Relaxed structures from a DFT study of these cases:
- an N dangling bond (backed by three Ga) with added H near the interface of Al2SiO5 on GaN(0001)
- an N dangling bond (backed by three Ga) near the interface of Al2SiO5 on GaN(0001)

They can include metastable forms and reference structures, such as a clean host or a free molecule. Learned potentials proposed many of the starting structures, and made any amorphous part.

A periodic cell (Al30Ga75H4N75O76Si15, charge +2), relaxed in r2SCAN:
275
Lattice="11.4785 0 0 -0.4415 11.47 0 0.5053 -0.5656 23.5528" pbc="T T T"
N 3.612 0.929 0.044
N 7.27 8.591 -0.002
N 1.034 10.142 0.033
N 0.492 1.671 0.058
N 2.716 3.964 0.104
N 8.093 5.548 0.055
N 10.323 7.846 0.052
N 9.416 10.874 0.065
N 4.977 6.274 0.341
Ga 8.501 0.735 0.487
Ga 5.414 1.475 0.502
Ga 7.59 3.723 0.541
Ga 9.902 6.008 0.616
Ga 6.777 6.845 0.641
Ga 3.613 7.587 0.561
Ga 5.914 9.847 0.565
Ga 2.837 10.583 0.618
Ga 2.259 2.187 0.705
Ga 10.711 3.008 0.651
Ga 4.494 4.451 0.673
Ga 1.447 5.303 0.653
Ga 0.611 8.346 0.668
Ga 8.968 9.086 0.701
Ga -0.302 11.385 0.713
N 8.498 0.693 2.471
N 5.422 1.44 2.484
N 7.618 3.743 2.513
N 5.881 9.881 2.525
N 2.31 2.191 2.626
N 10.712 2.984 2.594
N 4.521 4.488 2.626
N 1.449 5.298 2.598
N 9.845 6.043 2.566
N 6.753 6.815 2.604
N 3.641 7.573 2.56
N 0.584 8.338 2.595
N 8.969 9.102 2.62
N 2.782 10.62 2.567
N -0.32 11.378 2.63
Ga 6.747 0.191 3.172
Ga 3.668 0.93 3.21
Ga 8.934 2.469 3.174
Ga 5.867 3.213 3.183
Ga 2.748 3.989 3.232
Ga 11.158 4.769 3.223
Ga 8.075 5.516 3.193
Ga 4.971 6.292 3.198
Ga 10.291 7.821 3.233
Ga 7.189 8.608 3.217
Ga 4.115 9.361 3.192
Ga 1.024 10.12 3.248
Ga 9.375 10.901 3.219
Ga 0.544 1.699 3.256
Ga 1.893 7.063 3.25
N 6.737 0.182 5.131
N 8.938 2.466 5.129
N 5.851 3.229 5.135
N 8.061 5.529 5.148
N 4.963 6.295 5.147
N 4.091 9.354 5.148
N 3.647 0.932 5.163
N 0.551 1.696 5.198
N 2.753 3.99 5.176
N 11.156 4.764 5.165
N 1.886 7.067 5.188
N 10.283 7.832 5.177
N 7.175 8.596 5.162
N 1.004 10.123 5.19
N 9.38 10.891 5.165
Ga 11.586 -0.088 5.835
Ga 8.498 0.692 5.795
Ga 5.408 1.451 5.788
Ga 2.321 2.204 5.824
Ga 10.7 2.979 5.792
Ga 7.615 3.737 5.775
Ga 4.525 4.51 5.783
Ga 1.441 5.276 5.809
Ga 9.832 6.043 5.785
Ga 6.725 6.805 5.783
Ga 3.658 7.574 5.811
Ga 0.566 8.348 5.836
Ga 8.943 9.104 5.802
Ga 5.847 9.871 5.798
Ga 2.768 10.622 5.83
N 8.504 0.688 7.741
N 5.392 1.459 7.73
N 10.703 2.977 7.738
N 7.609 3.735 7.723
N 4.51 4.513 7.729
N 1.441 5.279 7.75
N 9.836 6.042 7.726
N 6.712 6.803 7.729
N 5.835 9.868 7.749
N 11.575 -0.097 7.795
N 2.312 2.202 7.785
N 3.65 7.568 7.75
N 0.572 8.358 7.786
N 8.937 9.094 7.754
N 2.756 10.614 7.79
Ga 8.057 5.534 8.318
Ga 6.727 0.197 8.356
Ga 3.649 0.923 8.416
Ga 0.529 1.695 8.399
Ga 8.943 2.474 8.379
Ga 5.829 3.246 8.365
Ga 2.757 4.004 8.396
Ga 11.156 4.758 8.364
Ga 4.949 6.282 8.408
Ga 1.894 7.061 8.403
Ga 10.279 7.826 8.374
Ga 7.163 8.585 8.376
Ga 4.078 9.33 8.441
Ga 9.357 10.872 8.425
Ga 0.997 10.137 8.482
N 8.069 5.548 10.24
N 6.714 0.224 10.278
N 8.946 2.49 10.335
N 5.813 3.263 10.306
N 11.164 4.754 10.308
N 1.893 7.059 10.332
N 10.306 7.811 10.315
N 7.147 8.573 10.321
N 3.639 0.917 10.38
N 0.501 1.689 10.359
N 2.737 4.005 10.357
N 4.935 6.264 10.359
N 4.072 9.304 10.392
N 9.309 10.858 10.396
N 0.979 10.167 10.494
Ga 5.402 1.466 10.942
Ga 2.284 2.205 10.886
Ga 7.593 3.791 10.855
Ga 9.827 6.034 10.861
Ga 6.712 6.778 10.897
Ga 5.841 9.889 10.923
Ga 8.443 0.715 10.97
Ga 10.696 3.003 10.976
Ga 4.497 4.508 11.036
Ga 1.43 5.3 10.958
Ga 0.581 8.324 10.967
Ga 8.913 9.031 11.007
Ga 11.482 -0.067 11.051
Ga 3.636 7.527 11.122
Ga 2.811 10.6 11.119
H 9.065 8.714 12.499
O 5.979 10.348 12.638
O 2.226 2.075 12.747
O 7.556 3.822 12.7
O 9.775 5.665 12.701
O 6.816 6.399 12.679
O 8.344 1.071 12.838
O 5.45 1.81 12.802
O 1.161 5.468 12.845
O 0.926 8.187 12.788
O 11.066 0.357 12.897
O 11.094 3.149 12.877
O 4.15 4.161 12.887
O 3.542 7.092 12.896
O 3.282 10.493 12.89
Al 7.11 2.253 13.413
Al 0.599 1.762 13.5
Al 11.131 4.825 13.476
Al 8.171 5.43 13.498
Al 3.86 2.245 13.589
Al 2.106 6.688 13.777
Al 9.492 0.16 13.895
O 8.107 10.073 14.036
Si 6.418 10.064 14.127
Si 0.515 8.843 14.216
Al 6.334 7.039 14.288
Si 4.242 4.778 14.413
O 1.3 10.236 14.441
Si 2.837 10.827 14.384
O 10.459 8.924 14.529
O 8.113 7.038 14.606
O 5.899 8.636 14.646
O 3.449 0.928 14.684
O 5.513 5.612 14.846
O 8.687 4.474 14.879
Al 8.802 8.63 14.896
O 2.887 5.498 15.04
O 7.128 2.331 15.091
O 4.072 3.267 15.109
O 1.112 7.554 15.108
O 6.458 -0.309 15.211
O 0.734 1.669 15.172
O 11.162 5.223 15.25
O 9.7 0.694 15.495
O 3.507 10.281 15.837
Si 9.728 4.729 16.003
Al 11.531 6.738 16.447
O 8.523 9.174 16.48
Al 0.971 0.762 16.558
Si 6.643 2.414 16.568
Al 5.531 -0.338 16.655
Al 3.525 2.358 16.661
O 5.257 1.52 16.841
O 10.056 3.333 16.813
O 1.715 3.474 16.848
Al 2.702 5.007 16.869
O 9.679 6.09 16.934
O 0.68 10.519 16.878
Al 9.442 1.35 17.024
O 6.536 3.885 17.168
O 2.608 0.939 17.276
O 1.431 6.153 17.41
Al 2.572 10.611 17.37
O 3.859 6.582 17.468
O 6.738 6.818 17.534
O 11.092 8.102 17.468
O 7.74 1.651 17.587
Al 11.677 3.221 17.63
O 3.898 3.842 17.708
O 11.268 1.381 17.877
Si 8.109 9.704 17.897
O 6.51 10.193 17.887
Si 0.335 9.386 18.008
O 9.358 -0.297 18.235
Al 8.432 6.758 18.162
Si 5.301 6.892 18.212
O 1.981 9.022 18.184
O 4.13 10.782 18.203
Al 2.434 7.299 18.379
Al 5.449 4.019 18.492
O 8.381 8.424 18.884
O 11.321 4.183 19.036
O 4.883 8.192 19.089
Al 5.288 9.89 19.131
O 11.217 10.189 19.243
Al 10.724 0.154 19.268
O 8.792 5.348 19.273
O 5.367 5.61 19.303
Al 7.56 1.926 19.448
O 9.218 2.612 19.439
Si 9.807 4.164 19.621
O 6.146 2.949 19.686
O 2.234 6.936 20.013
O 7.404 0.361 20.232
O 10.692 0.945 20.905
O 5.473 10.014 20.935
Al 5.598 6.029 21
O 10.223 3.896 21.248
O 1.759 -0.351 21.297
O 1.438 2.586 21.321
O 2.43 4.714 21.323
O 9.476 7.243 21.286
O 6.39 7.539 21.258
O 3 9.119 21.341
O 7.719 2.476 21.387
O 0.315 8.639 21.432
O 8.132 9.818 21.355
Al 9.47 2.236 21.518
O 4.596 2.416 21.461
O 0.459 6.063 21.482
Si 2.426 6.345 21.494
Si 6.87 10.797 21.458
Si 6.145 2.996 21.588
Al 0.535 4.236 21.6
O 4.099 6.722 21.587
Al 8.007 8.105 21.626
Al 4.639 8.512 21.625
O 6.179 4.62 21.718
Al 0.836 1.006 21.751
Al 3.091 3.166 21.808
Si 1.569 9.623 21.809
Si 10.956 7.319 21.855
H 4.069 0.388 22.576
H 8.597 5.02 22.588
H 9.916 10.238 22.598
N 7.218 -0.352 23.238
N 9.494 1.948 23.417
N 2.349 6.533 23.391
N 6.306 2.696 23.471
N 11.725 4.182 23.522
N 4.674 8.771 23.52

A periodic cell (Al30Ga75H4N75O76Si15, charge +1, net moment 1 μB), relaxed in r2SCAN:
275
Lattice="11.4785 0 0 -0.4415 11.47 0 0.5053 -0.5656 23.5528" pbc="T T T"
N 3.612 0.927 0.046
N 8.096 5.544 0.05
N 1.035 10.14 0.034
N 0.492 1.668 0.058
N 2.717 3.961 0.1
N 10.323 7.843 0.051
N 9.417 10.871 0.066
N 4.974 6.28 0.357
Ga 8.499 0.732 0.491
Ga 5.415 1.473 0.505
Ga 7.588 3.723 0.543
Ga 9.902 6.004 0.619
Ga 3.605 7.593 0.584
Ga 5.914 9.842 0.573
Ga 2.838 10.582 0.625
Ga 2.26 2.188 0.708
Ga 10.711 3.005 0.653
Ga 4.497 4.443 0.675
Ga 1.45 5.301 0.655
Ga 6.787 6.844 0.65
Ga 0.611 8.342 0.671
Ga 8.967 9.084 0.705
Ga -0.302 11.383 0.716
N 8.497 0.691 2.472
N 5.422 1.438 2.485
N 7.617 3.743 2.512
N 5.881 9.877 2.529
N 2.31 2.192 2.627
N 10.711 2.983 2.594
N 4.521 4.484 2.617
N 1.45 5.299 2.597
N 9.845 6.041 2.566
N 6.758 6.814 2.598
N 3.632 7.577 2.563
N 0.583 8.337 2.595
N 8.969 9.1 2.621
N 2.781 10.621 2.571
N -0.321 11.378 2.631
Ga 6.745 0.187 3.177
Ga 3.667 0.93 3.214
Ga 8.931 2.469 3.177
Ga 5.864 3.216 3.188
Ga 2.754 3.991 3.236
Ga 11.16 4.769 3.225
Ga 8.072 5.518 3.199
Ga 4.97 6.292 3.193
Ga 10.291 7.819 3.237
Ga 7.187 8.599 3.225
Ga 4.111 9.355 3.202
Ga 9.373 10.898 3.224
Ga 0.544 1.699 3.26
Ga 1.897 7.066 3.258
Ga 1.024 10.119 3.252
N 6.738 0.181 5.134
N 8.939 2.464 5.13
N 5.852 3.228 5.137
N 8.063 5.525 5.148
N 4.963 6.296 5.143
N 3.647 0.933 5.166
N 0.551 1.695 5.2
N 2.752 3.99 5.178
N 11.157 4.763 5.165
N 1.883 7.066 5.193
N 10.282 7.832 5.178
N 7.175 8.597 5.167
N 4.092 9.357 5.155
N 1.005 10.123 5.192
N 9.38 10.89 5.167
Ga 11.586 -0.089 5.838
Ga 8.499 0.691 5.799
Ga 5.41 1.452 5.791
Ga 2.322 2.206 5.826
Ga 10.7 2.978 5.794
Ga 7.616 3.736 5.778
Ga 4.526 4.511 5.781
Ga 1.442 5.276 5.812
Ga 9.832 6.041 5.787
Ga 6.725 6.803 5.781
Ga 3.659 7.573 5.811
Ga 0.567 8.346 5.84
Ga 8.942 9.102 5.807
Ga 5.848 9.87 5.806
Ga 2.77 10.621 5.834
N 8.503 0.689 7.745
N 5.392 1.46 7.733
N 10.703 2.978 7.741
N 7.61 3.735 7.726
N 4.511 4.514 7.729
N 9.837 6.043 7.726
N 6.712 6.803 7.728
N 11.574 -0.096 7.799
N 2.311 2.203 7.787
N 1.44 5.281 7.753
N 3.651 7.57 7.752
N 0.572 8.361 7.788
N 8.938 9.095 7.756
N 5.835 9.87 7.755
N 2.755 10.616 7.795
Ga 8.057 5.537 8.316
Ga 6.725 0.197 8.359
Ga 3.648 0.925 8.416
Ga 0.528 1.697 8.399
Ga 8.942 2.474 8.379
Ga 5.829 3.248 8.363
Ga 2.757 4.007 8.392
Ga 11.155 4.761 8.363
Ga 4.95 6.285 8.404
Ga 1.894 7.065 8.401
Ga 10.28 7.827 8.376
Ga 7.163 8.584 8.379
Ga 4.078 9.332 8.442
Ga 9.355 10.87 8.43
Ga 0.996 10.139 8.482
N 8.07 5.55 10.24
N 6.714 0.226 10.283
N 8.947 2.491 10.338
N 5.813 3.264 10.306
N 11.164 4.755 10.309
N 1.893 7.064 10.334
N 10.306 7.814 10.313
N 7.147 8.575 10.321
N 3.639 0.921 10.381
N 0.502 1.69 10.362
N 2.737 4.007 10.357
N 4.935 6.267 10.359
N 4.071 9.308 10.396
N 9.308 10.859 10.402
N 0.978 10.17 10.498
Ga 5.404 1.468 10.94
Ga 2.286 2.208 10.883
Ga 7.594 3.793 10.851
Ga 9.827 6.04 10.855
Ga 6.713 6.781 10.892
Ga 5.846 9.888 10.923
Ga 8.444 0.715 10.969
Ga 10.697 3.005 10.973
Ga 4.499 4.511 11.026
Ga 1.431 5.304 10.95
Ga 0.578 8.325 10.964
Ga 8.915 9.025 11.019
Ga 11.481 -0.067 11.05
Ga 3.639 7.529 11.118
Ga 2.812 10.604 11.116
H 9.061 8.71 12.506
O 5.973 10.347 12.641
O 2.228 2.078 12.749
O 7.555 3.827 12.699
O 9.775 5.668 12.7
O 6.814 6.403 12.678
O 8.343 1.077 12.84
O 5.449 1.815 12.803
O 1.162 5.475 12.842
O 0.927 8.194 12.792
O 11.066 0.361 12.901
O 11.095 3.153 12.88
O 4.15 4.168 12.883
O 3.543 7.101 12.898
O 3.277 10.521 12.893
Al 7.108 2.258 13.409
Al 0.599 1.764 13.498
Al 11.134 4.83 13.468
Al 8.17 5.435 13.492
Al 3.861 2.254 13.585
Al 2.103 6.699 13.769
Al 9.49 0.167 13.898
O 8.104 10.086 14.045
Si 6.418 10.07 14.127
Si 0.516 8.851 14.22
Al 6.336 7.046 14.283
Si 4.24 4.789 14.406
O 1.301 10.245 14.447
Si 2.835 10.843 14.388
O 10.463 8.933 14.543
O 8.115 7.045 14.603
O 3.45 0.945 14.699
O 5.904 8.642 14.653
O 5.509 5.624 14.845
O 8.676 4.483 14.88
Al 8.801 8.639 14.886
O 2.883 5.503 15.035
O 7.126 2.333 15.089
O 4.075 3.277 15.105
O 1.114 7.561 15.111
O 6.452 -0.304 15.213
O 0.742 1.666 15.169
O 11.16 5.227 15.244
O 9.702 0.7 15.498
O 3.504 10.289 15.839
Si 9.726 4.733 15.996
Al 11.531 6.74 16.445
O 8.527 9.17 16.479
Al 0.966 0.756 16.554
Al 3.521 2.35 16.642
Si 6.64 2.412 16.565
Al 5.53 -0.337 16.657
O 5.253 1.519 16.838
O 10.055 3.334 16.803
O 1.712 3.476 16.834
Al 2.702 5.005 16.86
O 9.681 6.091 16.932
O 0.678 10.514 16.882
Al 9.438 1.354 17.024
O 6.53 3.884 17.163
O 2.602 0.938 17.278
O 1.432 6.152 17.405
Al 2.572 10.612 17.374
O 3.858 6.577 17.461
O 6.741 6.814 17.53
O 11.095 8.097 17.478
O 7.734 1.646 17.583
Al 11.676 3.22 17.617
O 3.891 3.834 17.701
O 11.267 1.38 17.873
Si 8.11 9.701 17.894
O 6.51 10.189 17.885
Si 0.337 9.384 18.013
O 9.357 -0.299 18.235
Al 8.435 6.756 18.16
Si 5.302 6.885 18.203
O 1.983 9.021 18.188
O 4.131 10.781 18.206
Al 2.436 7.294 18.38
Al 5.442 4.006 18.488
O 8.382 8.421 18.881
O 11.322 4.18 19.023
O 4.883 8.188 19.075
Al 5.29 9.884 19.131
O 11.217 10.191 19.245
Al 10.722 0.156 19.266
O 8.796 5.343 19.268
O 5.365 5.603 19.291
Al 7.559 1.922 19.45
O 9.221 2.605 19.42
Si 9.81 4.155 19.613
O 6.138 2.932 19.673
O 2.233 6.929 20.011
O 7.399 0.353 20.23
O 10.693 0.944 20.903
O 5.473 10.004 20.934
Al 5.605 6.019 20.989
O 10.227 3.886 21.239
O 1.76 -0.356 21.297
O 1.44 2.582 21.318
O 2.43 4.711 21.321
O 9.476 7.245 21.283
O 6.394 7.532 21.251
O 3 9.11 21.341
O 7.724 2.477 21.37
O 0.316 8.635 21.431
O 8.131 9.814 21.352
Al 9.471 2.232 21.523
O 4.596 2.41 21.457
O 0.451 6.056 21.478
Si 2.437 6.343 21.494
Si 6.869 10.791 21.459
Si 6.147 2.996 21.587
Al 0.537 4.234 21.604
O 4.108 6.714 21.585
Al 8.007 8.102 21.632
Al 4.641 8.503 21.634
O 6.174 4.613 21.709
Al 0.839 1.003 21.753
Al 3.094 3.163 21.808
Si 1.571 9.617 21.812
Si 10.955 7.314 21.856
H 4.07 0.387 22.578
H 8.6 5.016 22.582
H 9.916 10.235 22.599
N 7.218 -0.356 23.237
N 9.494 1.944 23.417
N 2.349 6.533 23.385
N 6.308 2.688 23.462
N 11.727 4.179 23.522
N 7.777 8.024 23.55
N 4.675 8.771 23.522

A periodic cell (Al30Ga75H4N75O76Si15, charge +1, net moment 1 μB), relaxed in HSE06:
275
Lattice="11.4785 0 0 -0.4415 11.47 0 0.5053 -0.5656 23.5528" pbc="T T T"
N 7.267 8.587 0.016
N 1.031 10.142 0.047
N 3.608 0.931 0.054
N 0.489 1.669 0.065
N 2.715 3.963 0.112
N 8.094 5.544 0.06
N 10.32 7.844 0.065
N 9.412 10.871 0.075
N 4.971 6.281 0.37
Ga 8.496 0.732 0.495
Ga 5.412 1.473 0.509
Ga 7.587 3.72 0.543
Ga 9.899 6.005 0.63
Ga 3.6 7.598 0.587
Ga 5.91 9.843 0.58
Ga 2.835 10.586 0.631
Ga 2.256 2.189 0.715
Ga 10.706 3.005 0.655
Ga 4.496 4.438 0.679
Ga 1.449 5.304 0.66
Ga 6.788 6.841 0.665
Ga 0.608 8.344 0.678
Ga 8.965 9.085 0.715
Ga -0.307 11.385 0.722
N 8.493 0.692 2.475
N 5.42 1.439 2.489
N 7.615 3.742 2.514
N 5.877 9.878 2.534
N 2.307 2.193 2.633
N 10.707 2.984 2.595
N 4.52 4.484 2.62
N 1.448 5.301 2.601
N 9.842 6.042 2.575
N 6.755 6.813 2.608
N 3.63 7.578 2.565
N 0.58 8.338 2.602
N 8.965 9.101 2.629
N 2.779 10.622 2.576
N -0.325 11.379 2.636
Ga 6.742 0.188 3.18
Ga 3.665 0.931 3.217
Ga 8.928 2.47 3.179
Ga 5.862 3.216 3.19
Ga 2.753 3.993 3.237
Ga 11.159 4.769 3.227
Ga 8.069 5.516 3.204
Ga 4.966 6.292 3.196
Ga 10.289 7.821 3.242
Ga 7.184 8.6 3.23
Ga 4.108 9.355 3.205
Ga 9.37 10.899 3.227
Ga 0.541 1.7 3.262
Ga 1.895 7.067 3.261
Ga 1.021 10.12 3.255
N 6.735 0.182 5.136
N 8.936 2.465 5.131
N 5.85 3.228 5.138
N 4.96 6.296 5.145
N 3.645 0.934 5.168
N 0.548 1.697 5.201
N 2.75 3.991 5.179
N 11.154 4.763 5.166
N 8.061 5.525 5.151
N 1.881 7.068 5.194
N 10.279 7.833 5.181
N 7.172 8.598 5.17
N 4.089 9.358 5.157
N 1.002 10.125 5.194
N 9.377 10.892 5.17
Ga 11.584 -0.087 5.837
Ga 8.496 0.692 5.799
Ga 5.408 1.453 5.791
Ga 2.32 2.208 5.824
Ga 10.697 2.979 5.793
Ga 7.613 3.736 5.779
Ga 4.524 4.511 5.781
Ga 1.44 5.277 5.811
Ga 9.829 6.041 5.787
Ga 6.723 6.804 5.781
Ga 3.656 7.574 5.811
Ga 0.565 8.347 5.838
Ga 8.939 9.104 5.807
Ga 5.846 9.871 5.806
Ga 2.768 10.623 5.834
N 8.5 0.691 7.744
N 5.39 1.461 7.733
N 10.7 2.979 7.739
N 7.608 3.736 7.725
N 4.509 4.515 7.728
N 9.834 6.044 7.724
N 6.71 6.804 7.727
N 11.572 -0.093 7.796
N 2.309 2.205 7.784
N 1.438 5.282 7.75
N 3.649 7.571 7.751
N 0.569 8.363 7.785
N 8.935 9.097 7.755
N 5.832 9.872 7.754
N 2.752 10.618 7.793
Ga 8.055 5.537 8.311
Ga 6.723 0.198 8.358
Ga 3.646 0.927 8.412
Ga 0.526 1.699 8.394
Ga 8.94 2.476 8.376
Ga 5.827 3.249 8.361
Ga 2.755 4.008 8.388
Ga 11.153 4.762 8.357
Ga 4.948 6.286 8.4
Ga 1.891 7.067 8.394
Ga 10.277 7.828 8.371
Ga 7.16 8.586 8.375
Ga 4.075 9.334 8.439
Ga 9.352 10.873 8.424
Ga 0.992 10.141 8.477
N 8.069 5.549 10.235
N 6.711 0.227 10.282
N 8.947 2.494 10.334
N 5.813 3.267 10.304
N 11.162 4.757 10.302
N 1.889 7.065 10.325
N 10.305 7.814 10.306
N 7.142 8.575 10.317
N 3.639 0.926 10.375
N 0.502 1.693 10.356
N 2.734 4.008 10.351
N 4.935 6.266 10.355
N 4.069 9.309 10.392
N 9.306 10.865 10.394
N 0.974 10.173 10.489
Ga 7.594 3.794 10.849
Ga 9.826 6.04 10.846
Ga 5.402 1.472 10.937
Ga 2.284 2.209 10.879
Ga 1.427 5.306 10.942
Ga 6.714 6.78 10.885
Ga 5.843 9.89 10.92
Ga 11.478 -0.062 11.041
Ga 8.442 0.72 10.963
Ga 10.698 3.008 10.966
Ga 4.495 4.51 11.019
Ga 0.576 8.328 10.955
Ga 8.913 9.028 11.004
Ga 3.634 7.528 11.106
Ga 2.808 10.607 11.104
H 9.064 8.719 12.497
O 5.967 10.338 12.641
O 2.226 2.079 12.743
O 7.558 3.824 12.697
O 9.777 5.663 12.688
O 6.827 6.401 12.67
O 8.337 1.079 12.833
O 5.448 1.823 12.799
O 1.157 5.476 12.832
O 0.925 8.196 12.782
O 11.061 0.37 12.891
O 11.102 3.156 12.871
O 4.146 4.166 12.877
O 3.533 7.095 12.883
O 3.259 10.542 12.883
Al 7.107 2.261 13.412
Al 0.598 1.767 13.493
Al 11.132 4.831 13.46
Al 8.178 5.432 13.485
Al 3.858 2.257 13.579
Al 2.101 6.693 13.758
Al 9.487 0.174 13.89
O 8.109 10.088 14.032
Si 6.426 10.064 14.121
Si 0.517 8.843 14.21
Al 6.346 7.041 14.271
Si 4.239 4.789 14.396
O 1.303 10.232 14.447
Si 2.827 10.85 14.379
O 10.466 8.92 14.533
O 8.121 7.042 14.593
O 5.921 8.634 14.641
O 3.443 0.95 14.695
O 5.507 5.624 14.825
O 8.694 4.486 14.872
Al 8.803 8.639 14.875
O 2.887 5.501 15.029
O 7.126 2.332 15.092
O 4.076 3.279 15.097
O 1.116 7.552 15.095
O 6.463 -0.32 15.215
O 0.739 1.655 15.163
O 11.166 5.23 15.236
O 9.694 0.707 15.487
O 3.507 10.299 15.824
Si 9.74 4.736 15.99
Al 11.543 6.741 16.435
O 8.524 9.177 16.463
Al 5.524 -0.337 16.641
Al 0.986 0.765 16.553
Al 3.532 2.349 16.633
Si 6.65 2.405 16.57
O 5.263 1.512 16.833
O 10.064 3.342 16.799
O 1.716 3.469 16.83
Al 2.705 4.996 16.853
O 9.693 6.092 16.925
O 0.703 10.524 16.885
Al 9.442 1.33 17.023
O 6.529 3.869 17.174
O 2.62 0.94 17.276
O 1.44 6.148 17.398
Al 2.581 10.609 17.362
O 3.863 6.567 17.471
O 11.116 8.104 17.458
O 7.746 1.648 17.592
Al 11.677 3.217 17.607
O 6.747 6.798 17.552
O 3.894 3.827 17.695
O 11.271 1.377 17.864
Si 8.123 9.692 17.886
O 6.53 10.181 17.902
Si 0.354 9.385 18.004
O 9.372 -0.306 18.226
Al 8.448 6.745 18.159
Si 5.305 6.87 18.213
O 1.995 9.014 18.177
O 4.145 10.761 18.188
Al 2.438 7.284 18.382
Al 5.438 3.994 18.494
O 8.411 8.412 18.86
O 11.333 4.164 19.02
O 4.891 8.174 19.08
Al 5.299 9.866 19.122
O 11.232 10.193 19.232
Al 10.735 0.154 19.261
O 8.824 5.34 19.265
O 5.359 5.591 19.3
O 9.227 2.603 19.435
Al 7.564 1.927 19.463
Si 9.827 4.149 19.612
O 6.134 2.923 19.683
O 2.228 6.927 20.015
O 7.428 0.366 20.265
O 10.703 0.944 20.897
O 5.475 10.006 20.926
Al 5.588 6.022 20.995
O 10.242 3.885 21.238
O 1.753 -0.359 21.314
O 1.444 2.585 21.337
O 2.422 4.716 21.338
O 9.473 7.247 21.306
O 6.386 7.527 21.268
O 7.726 2.508 21.374
O 0.313 8.636 21.45
O 2.994 9.112 21.358
O 8.119 9.798 21.366
Al 9.472 2.234 21.515
O 4.592 2.419 21.466
O 0.456 6.064 21.494
Si 2.423 6.348 21.502
Si 6.868 10.785 21.468
Si 6.143 3.004 21.59
Al 0.541 4.236 21.624
O 4.096 6.721 21.592
Al 4.636 8.508 21.641
O 6.149 4.618 21.721
Al 7.997 8.092 21.659
Al 0.839 1.006 21.76
Al 3.093 3.171 21.822
Si 1.567 9.618 21.828
Si 10.953 7.316 21.872
H 4.065 0.393 22.589
H 8.6 5.016 22.596
H 9.911 10.232 22.611
N 7.215 -0.362 23.245
N 9.491 1.941 23.414
N 2.346 6.536 23.393
N 6.308 2.686 23.465
N 11.723 4.182 23.535
N 4.671 8.774 23.529
